Relaxed structures: R-3m SmSI(0001) on P-4m2 InGaAs2(100) [zincblende (110)]

5 cells of SmSI(0001) on 4 of InGaAs2(100), with [10-10] along [010]; the film is strained by +4.6% and +4.1% in the plane and −3.3% along its normal. The learned potential PET-MAD placed the film on the substrate, for up to three pairs of terminations. DFT then relaxed up to 6 Å on each side of the interface, with the rest of the substrate held and the rest of the film rigid, and the same atoms of each slab alone.

The interface (48 As, 24 Ga, 20 I, 24 In, 20 S and 20 Sm atoms), relaxed in r2SCAN+rVV10:
156
Lattice="-8.2574 0 0 -4.1287 -11.8581 0 0 0 57.6" pbc="T T F"
As -8.261 -10.386 6.946
As -4.132 -10.386 6.946
As -8.261 -4.457 6.946
As -4.132 -4.457 6.946
Ga -10.325 -9.287 7.714
Ga -6.197 -9.287 7.714
Ga -6.197 -3.358 7.714
Ga -2.068 -3.358 7.714
In -8.256 -11.829 9.181
In -4.128 -11.829 9.181
In -8.256 -5.9 9.181
In -4.128 -5.9 9.181
As -10.323 -7.513 9.375
As -6.194 -7.513 9.375
As -6.194 -1.583 9.375
As -2.065 -1.583 9.375
As -8.255 -10.293 11.351
As -4.127 -10.293 11.351
Ga -10.32 -8.914 11.417
Ga -6.191 -8.914 11.417
As -8.255 -4.364 11.351
As -4.127 -4.364 11.351
Ga -6.191 -2.985 11.417
Ga -2.063 -2.985 11.417
As -10.322 -7.531 13.452
As -6.193 -7.531 13.452
In -8.257 -5.929 13.452
In -4.129 -5.929 13.452
As -6.193 -1.602 13.452
As -2.064 -1.602 13.452
In -4.129 0 13.452
In 0 0 13.452
As -8.257 -10.256 15.517
As -4.129 -10.256 15.517
Ga -10.322 -8.893 15.517
Ga -6.193 -8.893 15.517
As -8.257 -4.327 15.517
As -4.129 -4.327 15.517
Ga -6.193 -2.965 15.517
Ga -2.064 -2.965 15.517
As -10.322 -7.531 17.581
As -6.193 -7.531 17.581
In -8.257 -5.929 17.581
In -4.129 -5.929 17.581
As -6.193 -1.602 17.581
As -2.064 -1.602 17.581
In -4.129 0 17.581
In 0 0 17.581
As -8.257 -10.256 19.645
As -4.129 -10.256 19.645
Ga -10.322 -8.893 19.645
Ga -6.193 -8.893 19.645
As -8.257 -4.327 19.645
As -4.129 -4.327 19.645
Ga -6.193 -2.965 19.645
Ga -2.064 -2.965 19.645
As -10.322 -7.531 21.71
As -6.193 -7.531 21.71
In -8.257 -5.929 21.71
In -4.129 -5.929 21.71
As -6.193 -1.602 21.71
As -2.064 -1.602 21.71
In -4.129 0 21.71
In 0 0 21.71
As -8.257 -10.256 23.774
As -4.129 -10.256 23.774
Ga -10.322 -8.893 23.774
Ga -6.193 -8.893 23.774
As -8.257 -4.327 23.774
As -4.129 -4.327 23.774
Ga -6.193 -2.965 23.774
Ga -2.064 -2.965 23.774
In -4.128 -11.852 25.841
As -10.319 -7.542 25.835
As -6.195 -7.542 25.836
In -8.257 -5.928 25.837
In -4.129 -5.932 25.833
As -6.197 -1.613 25.835
As -2.06 -1.613 25.835
In -4.128 -0.009 25.828
As -8.256 -10.257 27.917
As -4.128 -10.227 27.923
Ga -10.307 -8.861 27.941
Ga -6.205 -8.86 27.943
As -8.256 -4.317 27.926
As -4.128 -4.308 27.914
Ga -6.197 -2.931 27.943
Ga -2.059 -2.932 27.941
In -4.128 -6.328 29.524
In -4.128 -0.407 29.549
In -8.257 -6.299 29.593
In -8.255 -0.364 29.567
As -10.321 -7.748 30.127
As -6.193 -7.746 30.129
As -6.207 -1.82 30.129
As -2.048 -1.817 30.126
I -4.115 -11.651 33.115
I -8.243 -4.639 33.072
I -8.239 -9.407 33.161
I -4.115 -6.916 33.238
I -4.116 -2.252 33.254
Sm -9.61 -11.715 35.068
Sm -5.506 -9.335 35.065
Sm -9.62 -6.983 35.061
Sm -5.493 -4.593 35.074
Sm -1.378 -2.235 35.06
S -6.855 -11.716 35.721
S -11.008 -9.35 35.715
S -6.886 -6.968 35.715
S -2.721 -4.605 35.725
S -6.902 -2.225 35.705
S -9.618 -11.716 37.793
S -5.489 -9.345 37.793
S -9.618 -6.973 37.793
S -5.489 -4.601 37.793
S -1.36 -2.23 37.793
Sm -6.867 -11.716 38.469
Sm -10.995 -9.344 38.469
Sm -6.867 -6.973 38.469
Sm -2.738 -4.601 38.469
Sm -6.867 -2.229 38.469
I -4.111 -11.715 40.396
I -8.24 -9.344 40.396
I -4.111 -6.972 40.396
I -8.24 -4.6 40.396
I -4.111 -2.229 40.396
I -9.624 -11.718 43.691
I -5.495 -9.346 43.691
I -9.624 -6.974 43.691
I -5.495 -4.603 43.691
I -1.366 -2.231 43.691
Sm -6.87 -11.717 45.616
Sm -10.999 -9.345 45.616
Sm -6.87 -6.974 45.616
Sm -2.741 -4.602 45.616
Sm -6.87 -2.231 45.616
S -4.12 -11.717 46.292
S -8.249 -9.346 46.292
S -4.12 -6.974 46.292
S -8.249 -4.602 46.292
S -4.12 -2.231 46.292
S -6.861 -11.716 48.309
S -10.99 -9.344 48.309
S -6.861 -6.972 48.309
S -2.733 -4.601 48.309
S -6.861 -2.229 48.309
Sm -4.114 -11.717 48.944
Sm -8.242 -9.346 48.944
Sm -4.114 -6.974 48.944
Sm -8.242 -4.602 48.944
Sm -4.114 -2.231 48.944
I -9.613 -11.714 50.786
I -5.484 -9.343 50.786
I -9.613 -6.971 50.786
I -5.484 -4.599 50.786
I -1.355 -2.228 50.786

The strained slab of R-3m SmSI(0001) alone (20 I, 20 S and 20 Sm atoms), relaxed in r2SCAN+rVV10:
60
Lattice="-8.2574 0 0 -4.1287 -11.8581 0 0 0 30.72" pbc="T T F"
I -4.117 -11.718 6.469
I -8.245 -9.347 6.469
I -4.117 -6.975 6.469
I -8.245 -4.603 6.469
I -4.117 -2.232 6.469
Sm -9.618 -11.718 8.375
Sm -5.489 -9.347 8.375
Sm -9.618 -6.975 8.375
Sm -5.489 -4.603 8.375
Sm -1.361 -2.232 8.375
S -6.87 -11.718 9.031
S -10.999 -9.347 9.031
S -6.87 -6.975 9.031
S -2.741 -4.603 9.031
S -6.87 -2.232 9.031
S -9.611 -11.718 11.111
S -5.482 -9.346 11.111
S -9.611 -6.975 11.111
S -5.482 -4.603 11.111
S -1.354 -2.231 11.111
Sm -6.86 -11.717 11.787
Sm -10.989 -9.346 11.787
Sm -6.86 -6.974 11.787
Sm -2.731 -4.603 11.787
Sm -6.86 -2.231 11.787
I -4.105 -11.717 13.713
I -8.233 -9.345 13.713
I -4.105 -6.974 13.713
I -8.233 -4.602 13.713
I -4.105 -2.23 13.713
I -9.617 -11.719 17.009
I -5.489 -9.348 17.009
I -9.617 -6.976 17.009
I -5.489 -4.604 17.009
I -1.36 -2.233 17.009
Sm -6.864 -11.719 18.933
Sm -10.992 -9.347 18.933
Sm -6.864 -6.975 18.933
Sm -2.735 -4.604 18.933
Sm -6.864 -2.232 18.933
S -4.114 -11.719 19.61
S -8.243 -9.347 19.61
S -4.114 -6.976 19.61
S -8.243 -4.604 19.61
S -4.114 -2.232 19.61
S -6.855 -11.717 21.626
S -10.984 -9.345 21.626
S -6.855 -6.974 21.626
S -2.726 -4.602 21.626
S -6.855 -2.231 21.626
Sm -4.107 -11.719 22.262
Sm -8.236 -9.347 22.262
Sm -4.107 -6.976 22.262
Sm -8.236 -4.604 22.262
Sm -4.107 -2.232 22.262
I -9.606 -11.716 24.103
I -5.478 -9.344 24.103
I -9.606 -6.973 24.103
I -5.478 -4.601 24.103
I -1.349 -2.229 24.103

The interface (48 As, 24 Ga, 20 I, 24 In, 20 S and 20 Sm atoms), relaxed in r2SCAN+rVV10:
156
Lattice="-8.2574 0 0 -4.1287 -11.8581 0 0 0 57.6" pbc="T T F"
As -10.328 -7.756 6.888
As -6.199 -7.756 6.888
As -6.199 -1.827 6.888
As -2.07 -1.827 6.888
In -8.263 -6.349 7.527
In -4.135 -6.349 7.527
In -8.263 -0.42 7.527
In -4.135 -0.42 7.527
As -8.257 -10.253 9.135
As -4.128 -10.253 9.135
Ga -10.32 -8.88 9.088
Ga -6.192 -8.88 9.088
As -8.257 -4.324 9.135
As -4.128 -4.324 9.135
Ga -6.192 -2.951 9.088
Ga -2.063 -2.951 9.088
As -10.321 -7.551 11.204
As -6.192 -7.551 11.204
In -8.256 -5.935 11.227
In -4.128 -5.935 11.227
As -6.192 -1.622 11.204
As -2.064 -1.622 11.204
In -8.256 -0.006 11.227
In -4.128 -0.006 11.227
As -8.257 -10.256 13.276
As -4.129 -10.256 13.276
Ga -10.322 -8.893 13.276
Ga -6.193 -8.893 13.276
As -8.257 -4.327 13.276
As -4.129 -4.327 13.276
Ga -6.193 -2.965 13.276
Ga -2.064 -2.965 13.276
As -10.322 -7.531 15.34
As -6.193 -7.531 15.34
In -8.257 -5.929 15.34
In -4.129 -5.929 15.34
As -6.193 -1.602 15.34
As -2.064 -1.602 15.34
In -4.129 0 15.34
In 0 0 15.34
As -8.257 -10.256 17.405
As -4.129 -10.256 17.405
Ga -10.322 -8.893 17.405
Ga -6.193 -8.893 17.405
As -8.257 -4.327 17.405
As -4.129 -4.327 17.405
Ga -6.193 -2.965 17.405
Ga -2.064 -2.965 17.405
As -10.322 -7.531 19.469
As -6.193 -7.531 19.469
In -8.257 -5.929 19.469
In -4.129 -5.929 19.469
As -6.193 -1.602 19.469
As -2.064 -1.602 19.469
In -4.129 0 19.469
In 0 0 19.469
As -8.257 -10.256 21.533
As -4.129 -10.256 21.533
Ga -10.322 -8.893 21.533
Ga -6.193 -8.893 21.533
As -8.257 -4.327 21.533
As -4.129 -4.327 21.533
Ga -6.193 -2.965 21.533
Ga -2.064 -2.965 21.533
As -10.322 -7.531 23.598
As -6.193 -7.531 23.598
In -8.257 -5.929 23.598
In -4.129 -5.929 23.598
As -6.193 -1.602 23.598
As -2.064 -1.602 23.598
In -4.129 0 23.598
In 0 0 23.598
Ga -10.322 -8.913 25.63
Ga -6.192 -8.912 25.63
Ga -6.193 -2.98 25.631
Ga -2.064 -2.987 25.628
As -8.255 -10.29 25.705
As -4.13 -10.29 25.704
As -8.256 -4.36 25.704
As -4.13 -4.361 25.705
As -10.321 -7.502 27.669
As -6.193 -7.51 27.675
As -6.193 -1.564 27.668
As -2.063 -1.59 27.675
In -8.247 -11.831 27.865
In -4.137 -11.83 27.866
In -8.254 -5.902 27.864
In -4.131 -5.901 27.867
Ga -10.321 -9.291 29.319
Ga -6.193 -9.295 29.329
Ga -2.065 -3.375 29.331
Ga -6.19 -3.35 29.318
As -8.258 -10.388 30.092
As -4.127 -10.386 30.094
As -8.242 -4.456 30.089
As -4.142 -4.459 30.096
I -6.187 -7.153 33.117
I -6.188 -2.354 33.13
I -10.316 -9.45 33.222
I -2.056 -0.057 33.182
I -2.06 -4.766 33.255
Sm -7.562 -9.502 35.078
Sm -3.442 -7.122 35.088
Sm -7.569 -4.761 35.076
Sm -3.433 -2.381 35.083
Sm -7.572 -0.012 35.078
S -4.823 -9.499 35.732
S -8.932 -7.13 35.74
S -4.835 -4.752 35.728
S -8.933 -2.385 35.737
S -4.823 -0.013 35.73
S -7.561 -9.499 37.809
S -3.432 -7.128 37.809
S -7.561 -4.756 37.809
S -3.432 -2.385 37.809
S -7.561 -0.013 37.809
Sm -4.809 -9.499 38.485
Sm -8.938 -7.127 38.485
Sm -4.809 -4.756 38.485
Sm -8.938 -2.384 38.485
Sm -4.809 -0.012 38.485
I -10.312 -9.498 40.412
I -6.183 -7.127 40.412
I -2.054 -4.755 40.412
I -6.183 -2.384 40.412
I -2.054 -0.012 40.412
I -7.567 -9.501 43.707
I -3.438 -7.129 43.707
I -7.567 -4.758 43.707
I -3.438 -2.386 43.707
I -7.567 -0.014 43.707
Sm -4.813 -9.5 45.632
Sm -8.942 -7.129 45.632
Sm -4.813 -4.757 45.632
Sm -8.942 -2.385 45.632
Sm -4.813 -0.014 45.632
S -10.321 -9.5 46.309
S -6.192 -7.129 46.309
S -2.063 -4.757 46.309
S -6.192 -2.386 46.309
S -2.063 -0.014 46.309
S -4.804 -9.499 48.325
S -8.933 -7.127 48.325
S -4.804 -4.755 48.325
S -8.933 -2.384 48.325
S -4.804 -0.012 48.325
Sm -10.314 -9.5 48.96
Sm -6.185 -7.129 48.96
Sm -2.057 -4.757 48.96
Sm -6.185 -2.386 48.96
Sm -2.057 -0.014 48.96
I -7.556 -9.497 50.802
I -3.427 -7.126 50.802
I -7.556 -4.754 50.802
I -3.427 -2.383 50.802
I -7.556 -0.011 50.802
